Relaxed structures from a DFT study of interstitial H near the interface of Hf0.5Zr0.5O2/SiO2 on Si(001)

They can include metastable forms and reference structures, such as a clean host or a free molecule. Learned potentials proposed many of the starting structures, and made any amorphous part.

A periodic cell (H5Hf17O130Si122Zr16, charge +1), relaxed in r2SCAN:
290
Lattice="10.8885 0 0 0 10.8885 0 1.0861 -0.355 38.0228" pbc="T T T"
O 2.84 2.746 0.112
O 8.317 8.119 0.174
Si 4.017 3.873 0.276
Si 9.445 9.29 0.274
Si 1.589 1.743 0.428
Si 1.998 7.082 0.428
Si 4.101 9.409 0.429
Si 7.195 6.987 0.505
Si 7.487 1.817 0.581
Si 9.169 3.591 0.607
Si 2.826 0.072 1.626
Si 0.228 8.18 1.563
Si 8.469 0.04 1.72
Si 5.658 2.809 1.659
Si 3.028 5.476 1.734
Si 5.631 8.214 1.749
Si 8.305 5.402 1.801
Si 0.096 2.783 1.853
Si 4.265 1.402 2.987
Si 9.777 6.814 3.008
Si 1.526 9.557 3.014
Si 1.554 4.173 3.078
Si 4.344 6.82 3.138
Si 7.028 9.59 3.058
Si 9.778 1.313 3.196
Si 6.92 4.126 3.165
Si 5.625 0.048 4.392
Si 8.344 2.725 4.444
Si 2.922 2.758 4.388
Si 0.211 5.509 4.447
Si 2.91 8.207 4.393
Si 8.399 8.186 4.38
Si 0.252 -0.028 4.504
Si 5.645 5.488 4.547
Si 1.603 1.393 5.801
Si 6.979 1.382 5.79
Si 4.249 4.1 5.811
Si 9.73 4.11 5.781
Si 1.567 6.863 5.791
Si 7.056 6.857 5.818
Si 9.732 9.517 5.805
Si 4.282 9.562 5.771
Si 8.36 0.016 7.123
Si 0.211 2.749 7.142
Si 5.635 2.749 7.147
Si 2.909 5.491 7.144
Si 5.66 8.212 7.148
Si 2.949 0.036 7.169
Si 8.393 5.468 7.173
Si 0.205 8.178 7.172
Si 4.315 1.397 8.533
Si 9.716 1.379 8.486
Si 1.561 4.134 8.503
Si 6.999 4.101 8.507
Si 4.294 6.827 8.502
Si 9.745 6.826 8.548
Si 1.569 9.546 8.509
Si 7.027 9.566 8.515
Si 11.057 -0.003 9.84
Si 2.956 2.802 9.847
Si 5.695 0.044 9.881
Si 8.348 2.725 9.862
Si 5.649 5.465 9.872
Si 11.1 5.463 9.897
Si 2.951 8.198 9.868
Si 8.369 8.196 9.889
Si 1.564 1.397 11.084
Si 9.685 4.102 11.207
Si 1.587 6.839 11.232
Si 6.991 6.834 11.235
Si 4.355 9.552 11.209
Si 7.03 1.377 11.3
Si 4.32 4.122 11.284
Si 9.708 9.556 11.28
Si 2.969 0.102 12.414
Si 11.064 2.673 12.444
Si 2.968 5.531 12.617
Si 8.343 5.48 12.588
Si 5.683 8.199 12.645
Si 11.112 8.194 12.594
Si 8.333 -0.019 12.712
Si 5.681 2.747 12.671
Si 1.533 4.056 13.723
Si 1.673 9.626 13.764
Si 4.285 1.325 13.942
Si 9.792 1.343 13.945
Si 9.737 6.833 13.947
Si 7.02 4.138 14.043
Si 4.259 6.932 14.061
Si 7.004 9.502 14.17
Si 2.632 2.531 15.072
Si 10.946 5.201 15.085
Si 0.567 0.206 15.183
Si 8.739 2.992 15.201
Si 3.285 8.784 15.233
Si 5.858 5.783 15.325
Si 5.096 10.416 15.258
Si 8.242 7.865 15.472
O 1.576 1.412 15.639
O 9.855 4.104 15.709
O 7.064 6.784 15.792
H 0.852 5.832 16.164
O 3.083 3.351 16.408
O 8.184 2.218 16.536
O 11.208 10.267 16.588
H 5.366 -0.038 16.66
O 5.122 5.422 16.74
O 2.494 8.653 16.702
O 8.912 8.124 16.965
Si 1.292 9.369 17.544
Si 2.606 3.399 17.949
O 6.487 3.574 17.944
Si 7.873 2.742 18.028
O 10.034 5.933 17.99
O 1.079 3.988 18.069
Si 5.316 4.669 18.141
Si 9.792 7.524 18.194
O 11.23 8.262 18.248
O 9.237 3.493 18.538
O 2.69 1.913 18.563
Si 10.518 4.516 18.626
O 3.831 4.225 18.656
O 1.982 10.263 18.711
O 7.479 1.523 18.991
O 5.934 5.604 19.321
Si 2.082 0.775 19.51
O 9.015 7.745 19.64
O 0.582 1.292 19.893
O 6.681 10.098 19.998
O 10.768 4.78 20.204
Si 7.552 0.569 20.271
O 9.143 0.262 20.475
Si 6.389 5.218 20.823
O 2.951 0.609 20.867
Si 10.415 1.042 21.06
O 7.85 4.598 21.111
Si 9.226 8.017 21.224
Hf 6.021 8.811 21.308
O 5.318 4.162 21.474
O 6.368 6.685 21.541
O 10.403 8.987 21.567
O 7.094 1.238 21.665
O 3.292 5.765 21.711
Zr 9.765 4.493 21.807
O 10.056 2.424 21.911
O 4.171 8.251 21.957
O 9.384 6.628 22.112
O 7.881 8.592 22.051
O 2.866 3.16 22.192
Si 3.922 4.367 22.225
O 1.573 7.686 22.189
O 11.091 0.309 22.349
Si 3.042 7.187 22.417
O 5.446 10.271 22.596
Hf 3.152 1.054 22.766
Zr 0.708 9.24 23.131
O 11.333 4.815 23.175
Zr 7.62 6.641 23.35
O 2.606 9.986 23.307
Hf 6.606 0.86 23.544
O 4.904 1.93 23.586
O 1.629 1.831 23.788
O 3.88 4.581 23.894
O 6.494 5.008 23.872
Hf 10.463 1.563 23.952
O 8.439 1.969 24.035
O 8.888 4.872 23.969
O 3.359 7.194 24.094
O 5.904 7.604 24.107
Hf 1.875 3.842 24.204
Zr 4.464 9.2 24.151
O 11.485 7.84 24.713
Zr 10.448 6.021 24.783
O 10.639 10.646 24.773
O 8.736 7.447 24.854
O 6.281 10.151 24.914
Hf 5.08 5.926 25.018
O 3.74 0.32 25.128
Zr 7.55 3.608 25.067
O 11.006 3.093 25.291
O 1.411 5.481 25.514
O 6.591 1.683 25.562
Zr 4.55 2.209 25.739
O 2.717 3.045 25.972
O 5.614 4.024 26.008
Hf 2.157 7.341 26.034
O 3.726 8.761 26.085
O 6.716 6.282 26.4
O 3.778 6.022 26.542
O 8.664 9.717 26.604
O 9.801 5.994 26.682
Hf 10.559 10.458 26.818
Zr 6.867 10.63 26.786
O 1.482 0.796 26.924
Hf 8.324 7.562 26.857
O 1.274 9.124 26.924
O 8.024 3.737 26.979
Zr 3.055 10.478 26.967
O 9.946 1.476 27.095
Hf 0.931 2.732 27.175
O 4.717 0.92 27.408
O 6.508 8.817 27.632
Zr 6.537 4.904 27.962
O 1.942 6.879 28.071
O 7.287 1.128 28.239
O 9.967 7.871 28.189
O 10.405 3.906 28.27
O 2.235 3.753 28.433
Zr 3.425 5.447 28.434
Hf 8.889 2.482 28.467
O 4.884 3.716 28.563
O 8.032 6.153 28.642
Hf 9.965 5.828 28.847
O 5.19 6.409 28.932
O 10.614 10.309 28.914
Zr 0.847 8.494 29.039
O 2.781 9.698 28.961
Zr 5.603 1.859 29.269
O 0.863 1.837 29.441
O 7.307 3.451 29.474
Hf 5.746 8.349 29.461
O 5.399 10.496 29.738
O 3.696 1.504 29.951
O 11.227 6.818 30.194
Hf 2.275 2.909 30.269
H 1.743 5.911 30.293
O 9.237 1.842 30.36
O 2.583 5.375 30.408
O 7.356 8.212 30.443
Hf 3.597 10.369 30.609
Zr 10.844 0.434 30.673
O 9.585 4.649 30.83
O 4.408 8.488 30.998
O 11.769 9.319 30.975
O 5.869 2.451 31.318
Zr 7.932 3.229 31.505
O 1.914 0.854 31.672
O 1.086 3.67 31.802
O 3.607 3.536 31.933
Si 7.704 8.397 32.01
Si 10.596 4.489 32.077
O 7.037 4.931 32.148
O 9.174 7.824 32.225
Hf 11.161 7.859 32.273
O 9.864 0.074 32.398
O 2.396 7.226 32.414
O 7.459 9.939 32.407
Si 4.819 2.655 32.546
O 7.807 1.698 32.74
Zr 2.55 5.194 32.674
O 11.236 5.809 32.743
O 6.503 7.588 32.843
O 3.218 9.874 32.792
O 4.163 1.222 32.94
Si 8.391 0.23 33.045
Si 2.699 0.498 33.077
O 4.712 5.971 33.063
Hf 4.068 7.992 33.078
O 9.75 3.591 33.164
Si 6.371 5.941 33.191
O 5.374 3.362 33.904
O 11.161 8.747 34.022
O 1.877 0.782 34.398
O 2.429 5.23 34.59
O 7.184 5.83 34.592
O 8.224 0.061 34.661
Si 9.962 3.443 34.836
O 3.419 7.649 34.928
O 11.49 2.893 35.156
O 8.761 2.514 35.339
O 9.24 7.478 35.311
O 3.446 2.557 35.382
Si 5.075 2.821 35.444
O 9.626 4.925 35.371
Si 1.927 1.953 35.54
Si 10.721 8.175 35.467
O 6.163 1.596 35.556
Si 8.474 6.07 35.573
Si 2.434 6.518 35.595
Si 7.772 1.257 35.658
O 11.807 7.028 35.819
O 5.411 3.829 36.678
O 10.778 9.265 36.688
O 1.857 1.262 36.996
O 2.847 5.934 37.039
O 7.85 6.016 37.064
O 8.097 0.816 37.161
H 5.827 9.618 37.231
H 10.731 3.653 37.294
O 4.099 7.92 37.977

A periodic cell (H5Hf17O130Si122Zr16, charge +1), relaxed in r2SCAN:
290
Lattice="10.8885 0 0 0 10.8885 0 1.0861 -0.355 38.0228" pbc="T T T"
O 2.853 2.735 0.109
O 8.319 8.115 0.179
Si 4.019 3.873 0.279
Si 9.449 9.284 0.285
Si 1.598 1.738 0.423
Si 1.988 7.055 0.412
Si 4.093 9.385 0.416
Si 7.209 6.97 0.501
Si 7.496 1.825 0.568
Si 9.18 3.591 0.599
Si 2.829 0.058 1.616
Si 0.232 8.165 1.562
Si 8.464 0.038 1.713
Si 5.664 2.804 1.653
Si 3.023 5.466 1.734
Si 5.631 8.197 1.735
Si 0.101 2.774 1.847
Si 8.314 5.393 1.806
Si 4.269 1.391 2.977
Si 9.781 6.805 3.012
Si 1.53 9.546 3.008
Si 7.025 9.58 3.047
Si 1.554 4.162 3.08
Si 4.343 6.813 3.132
Si 9.777 1.307 3.189
Si 6.924 4.117 3.164
Si 5.626 0.038 4.386
Si 2.925 2.746 4.383
Si 8.346 2.717 4.443
Si 2.913 8.199 4.391
Si 8.398 8.179 4.375
Si 0.251 -0.037 4.496
Si 0.213 5.499 4.45
Si 5.645 5.479 4.542
Si 1.603 1.382 5.796
Si 6.981 1.371 5.786
Si 4.25 4.09 5.807
Si 9.73 4.101 5.782
Si 7.056 6.848 5.814
Si 1.57 6.855 5.79
Si 9.733 9.509 5.8
Si 4.284 9.554 5.769
Si 8.361 0.007 7.121
Si 0.213 2.739 7.14
Si 5.637 2.739 7.144
Si 2.911 5.481 7.142
Si 5.661 8.203 7.146
Si 2.949 0.027 7.167
Si 8.392 5.46 7.171
Si 0.205 8.17 7.169
Si 4.315 1.388 8.531
Si 9.717 1.37 8.485
Si 1.563 4.125 8.501
Si 6.999 4.091 8.506
Si 4.295 6.818 8.501
Si 9.746 6.817 8.546
Si 1.57 9.537 8.508
Si 7.029 9.557 8.514
Si 11.057 -0.012 9.839
Si 2.957 2.793 9.847
Si 5.695 0.034 9.88
Si 8.348 2.717 9.861
Si 5.65 5.455 9.871
Si 11.1 5.453 9.896
Si 2.951 8.188 9.867
Si 8.37 8.187 9.889
Si 1.565 1.388 11.084
Si 9.686 4.093 11.207
Si 1.587 6.83 11.232
Si 6.992 6.824 11.235
Si 4.356 9.543 11.209
Si 7.03 1.368 11.299
Si 4.32 4.114 11.284
Si 9.708 9.546 11.28
Si 2.969 0.093 12.414
Si 11.064 2.664 12.445
Si 2.969 5.523 12.619
Si 8.344 5.47 12.588
Si 5.684 8.189 12.645
Si 11.113 8.184 12.594
Si 8.333 -0.028 12.711
Si 5.682 2.738 12.671
Si 1.533 4.048 13.724
Si 1.674 9.615 13.764
Si 4.286 1.317 13.942
Si 9.792 1.333 13.945
Si 9.737 6.824 13.949
Si 7.021 4.128 14.044
Si 4.26 6.923 14.064
Si 7.005 9.492 14.171
Si 2.631 2.522 15.074
Si 10.945 5.191 15.088
Si 0.567 0.195 15.183
Si 8.739 2.98 15.206
Si 3.287 8.778 15.235
Si 5.86 5.772 15.328
Si 5.098 10.408 15.258
Si 8.242 7.857 15.475
O 1.576 1.401 15.637
O 9.854 4.094 15.712
O 7.064 6.774 15.795
H 0.85 5.821 16.167
O 3.075 3.339 16.413
O 8.185 2.206 16.54
O 11.208 10.258 16.589
H 5.369 -0.046 16.66
O 5.127 5.405 16.741
O 2.499 8.652 16.706
O 8.913 8.117 16.969
Si 1.294 9.364 17.547
O 6.473 3.543 17.948
Si 7.87 2.728 18.033
Si 2.597 3.39 17.953
O 10.033 5.928 17.996
O 1.071 3.981 18.073
Si 5.311 4.649 18.142
Si 9.795 7.52 18.198
O 11.234 8.254 18.248
O 9.226 3.493 18.539
O 2.678 1.907 18.573
Si 10.511 4.51 18.631
O 3.822 4.217 18.657
O 1.976 10.258 18.718
O 7.496 1.511 19.005
O 5.932 5.578 19.323
Si 2.072 0.768 19.522
O 9.025 7.747 19.646
O 0.569 1.282 19.904
O 6.678 10.097 20.014
O 10.757 4.766 20.211
Si 7.548 0.567 20.294
O 9.136 0.256 20.523
Si 6.369 5.198 20.832
O 2.94 0.603 20.879
Si 10.416 1.037 21.086
O 7.831 4.582 21.129
Si 9.224 8.011 21.233
Hf 6.01 8.8 21.309
O 5.288 4.149 21.48
O 6.349 6.672 21.537
O 10.383 8.997 21.597
O 7.074 1.243 21.68
O 3.27 5.752 21.726
Zr 9.751 4.481 21.813
O 10.05 2.416 21.936
O 4.157 8.242 21.953
O 7.869 8.57 22.049
O 9.384 6.616 22.111
O 2.837 3.143 22.199
Si 3.892 4.349 22.236
O 1.559 7.685 22.194
O 11.124 0.322 22.371
Si 3.028 7.18 22.419
O 5.456 10.252 22.608
Hf 3.128 1.06 22.781
Zr 0.705 9.241 23.146
O 11.319 4.775 23.197
Zr 7.601 6.628 23.34
O 2.607 9.98 23.32
Hf 6.589 0.855 23.56
O 4.885 1.919 23.6
O 1.637 1.834 23.855
O 3.853 4.558 23.91
O 6.465 5 23.85
Hf 10.462 1.569 23.983
O 8.868 4.868 23.963
O 8.429 1.959 24.057
O 3.349 7.183 24.095
O 5.891 7.601 24.101
Zr 4.455 9.189 24.151
Hf 1.857 3.843 24.259
O 11.479 7.842 24.719
Zr 10.432 6.025 24.772
O 8.738 7.461 24.818
O 10.634 10.648 24.785
O 6.241 10.152 24.941
Hf 5.057 5.921 25.015
Zr 7.529 3.613 25.057
O 3.708 0.34 25.151
O 11.006 3.078 25.35
O 1.399 5.487 25.516
O 6.564 1.682 25.58
Zr 4.532 2.205 25.77
O 5.597 4.028 25.991
Hf 2.142 7.34 26.044
O 2.705 3.087 26.091
O 3.717 8.76 26.082
O 6.729 6.257 26.343
O 3.78 6.048 26.566
O 9.777 5.965 26.647
O 8.634 9.754 26.57
Hf 8.313 7.574 26.814
Hf 10.537 10.443 26.828
Zr 6.832 10.622 26.81
O 1.466 0.792 26.947
O 1.268 9.126 26.921
O 8.014 3.729 26.965
Zr 3.033 10.467 26.967
O 9.946 1.467 27.127
Hf 0.929 2.729 27.242
O 4.711 0.898 27.429
O 6.553 8.761 27.615
Zr 6.513 4.914 27.925
O 1.846 6.825 28.056
O 9.965 7.892 28.081
O 7.273 1.129 28.259
O 10.399 3.908 28.287
Hf 8.873 2.5 28.455
O 4.874 3.652 28.499
Zr 3.365 5.444 28.462
O 8.019 6.177 28.6
O 2.199 3.792 28.672
Hf 9.954 5.863 28.819
O 5.221 6.372 28.859
O 2.76 9.633 28.946
O 10.548 10.272 28.932
Zr 11.703 8.485 29.049
Zr 5.604 1.897 29.251
O 0.846 1.749 29.412
Hf 5.818 8.265 29.442
O 7.286 3.475 29.462
O 5.42 10.342 29.693
O 3.747 1.388 29.991
O 11.049 6.937 30.214
O 9.229 1.875 30.358
Hf 2.259 2.696 30.355
O 3.095 5.857 30.49
O 7.391 8.16 30.491
H 3.515 6.729 30.649
Hf 3.647 10.244 30.567
Zr 10.784 0.403 30.672
O 9.521 4.714 30.801
O 4.388 8.333 30.956
O 0.913 9.369 30.984
O 5.843 2.518 31.309
Zr 7.914 3.276 31.485
O 1.108 3.892 31.585
O 1.847 0.939 31.725
O 3.55 3.55 31.928
Si 10.579 4.585 32.005
Si 7.678 8.437 32.053
O 7.035 4.98 32.153
O 9.147 7.913 32.341
Hf 11.132 7.923 32.281
O 9.798 0.05 32.381
O 7.371 9.991 32.374
Si 4.801 2.719 32.546
O 2.37 7.337 32.515
Zr 2.515 5.289 32.58
O 7.791 1.742 32.723
O 11.201 5.878 32.735
O 3.286 9.921 32.73
O 6.482 7.639 32.901
Si 8.329 0.257 33.025
O 4.166 1.286 32.963
Si 2.726 0.53 33.064
O 9.838 3.594 33.095
O 4.709 6.017 33.07
Si 6.365 5.975 33.208
Hf 4.084 8.026 33.161
O 5.361 3.431 33.9
O 11.168 8.8 34.042
O 1.929 0.751 34.414
O 2.442 5.271 34.514
O 8.176 0.075 34.637
O 7.193 5.849 34.6
Si 10.003 3.45 34.776
O 3.454 7.665 34.986
O 11.522 2.888 35.119
O 8.801 2.517 35.271
O 9.649 4.928 35.309
O 9.259 7.485 35.326
O 3.455 2.581 35.386
Si 5.076 2.869 35.438
O 6.179 1.657 35.536
Si 1.95 1.949 35.532
Si 10.736 8.193 35.471
Si 7.781 1.295 35.63
Si 8.501 6.07 35.562
Si 2.44 6.507 35.58
O 11.823 7.04 35.801
O 5.405 3.86 36.686
O 10.792 9.268 36.706
O 1.864 1.269 36.992
O 2.835 5.9 37.022
O 8.114 0.858 37.131
O 7.896 5.981 37.059
H 5.815 9.593 37.214
H 10.731 3.654 37.281
O 4.092 7.892 37.967

A periodic cell (H5Hf17O130Si122Zr16, charge +1), relaxed in r2SCAN:
290
Lattice="10.8885 0 0 0 10.8885 0 1.0861 -0.355 38.0228" pbc="T T T"
O 2.862 2.726 0.124
O 8.324 8.111 0.176
Si 4.033 3.858 0.302
Si 9.46 9.273 0.276
Si 1.603 1.73 0.427
Si 1.99 7.03 0.435
Si 4.09 9.36 0.416
Si 7.213 6.968 0.505
Si 7.513 1.804 0.577
Si 9.189 3.577 0.605
Si 2.832 0.042 1.613
Si 0.236 8.154 1.568
Si 8.482 0.022 1.722
Si 5.677 2.783 1.661
Si 5.636 8.189 1.743
Si 8.319 5.383 1.803
Si 3.035 5.451 1.756
Si 0.109 2.764 1.856
Si 4.275 1.373 2.979
Si 9.784 6.793 3.015
Si 1.535 9.535 3.013
Si 1.56 4.149 3.091
Si 4.354 6.804 3.144
Si 7.033 9.571 3.052
Si 9.789 1.295 3.199
Si 6.934 4.105 3.166
Si 5.633 0.027 4.391
Si 2.933 2.731 4.388
Si 8.355 2.707 4.448
Si 2.919 8.191 4.397
Si 8.403 8.168 4.38
Si 0.218 5.49 4.455
Si 5.656 5.467 4.547
Si 0.261 10.841 4.505
Si 1.611 1.372 5.803
Si 6.986 1.364 5.79
Si 4.257 4.08 5.81
Si 9.737 4.092 5.788
Si 1.574 6.847 5.794
Si 7.063 6.838 5.82
Si 4.29 9.545 5.775
Si 9.738 9.499 5.804
Si 8.367 -0.001 7.124
Si 0.22 2.731 7.145
Si 5.643 2.731 7.148
Si 2.917 5.472 7.145
Si 2.957 0.019 7.174
Si 8.399 5.452 7.177
Si 0.21 8.162 7.173
Si 5.667 8.194 7.151
Si 4.321 1.382 8.536
Si 9.722 1.363 8.488
Si 1.568 4.118 8.505
Si 7.004 4.085 8.51
Si 4.299 6.81 8.504
Si 1.574 9.53 8.512
Si 7.033 9.55 8.517
Si 9.751 6.811 8.551
Si 11.062 -0.018 9.843
Si 5.7 0.029 9.883
Si 8.354 2.71 9.864
Si 2.962 2.787 9.851
Si 5.654 5.449 9.874
Si 11.105 5.447 9.899
Si 2.955 8.181 9.869
Si 8.374 8.182 9.892
Si 1.568 1.383 11.088
Si 9.69 4.087 11.21
Si 1.591 6.825 11.234
Si 6.995 6.82 11.236
Si 4.358 9.54 11.21
Si 7.034 1.363 11.302
Si 4.324 4.109 11.288
Si 9.712 9.542 11.283
Si 2.972 0.088 12.418
Si 11.068 2.66 12.449
Si 2.972 5.519 12.62
Si 8.346 5.466 12.589
Si 5.686 8.188 12.643
Si 11.117 8.18 12.596
Si 8.337 -0.032 12.714
Si 5.686 2.734 12.674
Si 1.537 4.045 13.727
Si 1.674 9.613 13.769
Si 4.288 1.313 13.945
Si 9.793 1.332 13.949
Si 9.739 6.82 13.948
Si 7.021 4.128 14.047
Si 4.26 6.926 14.061
Si 7.006 9.489 14.169
Si 2.635 2.52 15.077
Si 10.948 5.19 15.087
Si 0.568 0.194 15.188
Si 8.74 2.981 15.206
Si 3.287 8.777 15.241
Si 5.857 5.777 15.323
Si 5.101 10.405 15.261
Si 8.243 7.855 15.47
O 1.578 1.4 15.639
O 9.858 4.093 15.711
O 7.066 6.772 15.795
H 0.855 5.821 16.165
O 3.081 3.335 16.416
O 8.185 2.209 16.541
O 11.211 10.262 16.595
H 5.374 -0.049 16.662
O 5.105 5.428 16.732
O 2.5 8.654 16.713
O 8.916 8.123 16.959
Si 1.295 9.367 17.555
O 6.488 3.593 17.923
Si 7.865 2.75 18.027
Si 2.601 3.392 17.956
O 10.031 5.932 17.986
O 1.075 3.986 18.072
Si 5.307 4.675 18.133
Si 9.791 7.524 18.192
O 11.23 8.258 18.253
O 9.231 3.495 18.54
O 2.681 1.912 18.583
Si 10.513 4.517 18.626
O 3.827 4.222 18.655
O 1.978 10.262 18.725
O 7.45 1.546 18.999
O 5.922 5.612 19.312
Si 2.072 0.773 19.53
O 9.005 7.749 19.632
O 0.569 1.286 19.906
O 6.654 10.116 19.995
O 10.759 4.785 20.204
Si 7.529 0.583 20.272
O 9.12 0.272 20.465
Si 6.37 5.232 20.816
O 2.934 0.613 20.891
Si 10.389 1.047 21.063
O 7.83 4.611 21.107
Si 9.211 8.025 21.216
Hf 6.002 8.832 21.308
O 5.298 4.178 21.47
O 6.348 6.702 21.529
O 10.388 8.994 21.559
O 7.078 1.246 21.671
O 3.272 5.778 21.699
Zr 9.746 4.501 21.8
O 10.03 2.433 21.906
O 4.152 8.266 21.952
O 7.864 8.605 22.038
O 9.365 6.636 22.105
O 2.858 3.166 22.198
Si 3.903 4.383 22.223
O 1.555 7.702 22.177
O 11.042 0.311 22.362
Si 3.022 7.199 22.407
O 5.416 10.3 22.595
Hf 3.151 1.071 22.79
Zr 0.689 9.249 23.13
O 11.314 4.812 23.173
Zr 7.594 6.651 23.338
O 2.583 9.999 23.314
Hf 6.585 0.881 23.551
O 4.905 1.97 23.618
O 1.603 1.84 23.777
O 3.851 4.608 23.889
O 6.467 5.027 23.859
Hf 10.439 1.578 23.955
O 8.411 1.993 24.037
O 8.866 4.888 23.965
O 3.337 7.207 24.084
O 5.883 7.625 24.096
Zr 4.444 9.209 24.14
Hf 1.86 3.846 24.208
O 11.476 7.846 24.703
O 10.622 -0.22 24.79
Zr 10.436 6.035 24.766
O 8.73 7.476 24.82
O 6.249 10.171 24.914
Hf 5.04 5.947 25.017
O 3.717 0.359 25.119
Zr 7.528 3.639 25.058
O 10.989 3.097 25.3
O 1.395 5.488 25.51
O 6.589 1.689 25.599
Zr 4.543 2.225 25.787
O 2.704 3.04 25.969
O 5.592 4.046 25.987
Hf 2.145 7.341 26.039
O 3.705 8.777 26.067
O 6.708 6.294 26.366
O 3.767 6.062 26.555
O 8.63 9.769 26.574
O 9.782 6.009 26.659
Zr 6.843 -0.203 26.775
Hf 8.313 7.594 26.811
Hf 10.528 10.468 26.826
O 1.451 0.811 26.935
O 1.25 9.141 26.904
Zr 3.021 10.488 26.935
O 7.995 3.758 26.976
O 9.924 1.491 27.128
Hf 0.91 2.747 27.188
O 4.728 0.868 27.429
O 6.521 8.822 27.609
Zr 6.495 4.941 27.936
O 1.873 6.888 28.091
O 9.944 7.938 28.103
O 7.265 1.129 28.296
O 10.387 3.935 28.278
O 2.222 3.776 28.412
Hf 8.868 2.526 28.468
O 4.885 3.646 28.502
Zr 3.329 5.48 28.519
O 8.011 6.195 28.608
Hf 9.945 5.882 28.826
O 5.19 6.406 28.902
O 2.751 9.687 28.907
Zr 11.694 8.532 29.035
O 10.596 10.348 28.952
Zr 5.6 1.918 29.28
Hf 5.797 8.327 29.392
O 0.927 1.872 29.476
O 7.284 3.49 29.481
O 5.329 10.315 29.875
O 3.711 1.472 29.957
O 11.062 6.965 30.205
Hf 2.357 2.982 30.286
O 9.262 1.906 30.36
O 2.913 5.204 30.458
O 7.337 8.185 30.48
Hf 3.475 10.375 30.573
Zr 10.871 0.507 30.677
O 9.543 4.71 30.808
H 3.568 7.505 30.766
O 4.206 8.23 30.857
O 1.007 9.375 30.976
O 5.833 2.533 31.332
Zr 7.917 3.285 31.499
O 1.999 0.854 31.724
O 1.055 3.721 31.717
Si 10.576 4.538 32.03
Si 7.69 8.443 32.034
O 3.51 3.402 32.132
O 7.049 5.001 32.14
Hf 11.155 7.899 32.236
O 9.165 7.906 32.284
O 9.869 0.103 32.385
O 2.423 7.259 32.44
O 7.442 9.997 32.37
Si 4.84 2.64 32.624
Zr 2.514 5.197 32.581
O 7.803 1.737 32.715
O 11.232 5.851 32.698
O 3.34 9.852 32.758
O 6.478 7.652 32.883
Si 8.388 0.27 33.02
O 4.298 1.167 33.041
Si 2.816 0.483 33.107
O 9.766 3.624 33.135
O 4.727 5.996 33.111
Si 6.384 5.982 33.204
Hf 4.051 7.964 33.267
O 5.436 3.384 33.945
O 11.212 8.719 34.031
O 1.973 0.739 34.423
O 2.415 5.228 34.54
O 8.222 0.081 34.633
O 7.206 5.855 34.595
Si 9.993 3.447 34.805
O 3.375 7.623 35.036
O 11.517 2.867 35.114
O 8.79 2.521 35.312
O 9.246 7.488 35.314
O 3.478 2.574 35.4
O 9.656 4.927 35.351
Si 1.965 1.948 35.532
Si 5.105 2.84 35.476
Si 10.736 8.162 35.469
O 6.192 1.612 35.598
Si 8.503 6.069 35.571
Si 2.38 6.43 35.622
Si 7.8 1.269 35.653
O 11.774 6.979 35.853
O 5.429 3.845 36.713
O 10.804 9.25 36.693
O 1.87 1.273 36.995
O 8.155 0.811 37.144
O 2.81 5.852 37.062
O 7.883 5.991 37.063
H 5.808 9.562 37.209
H 10.748 3.632 37.287
O 4.097 7.858 37.967
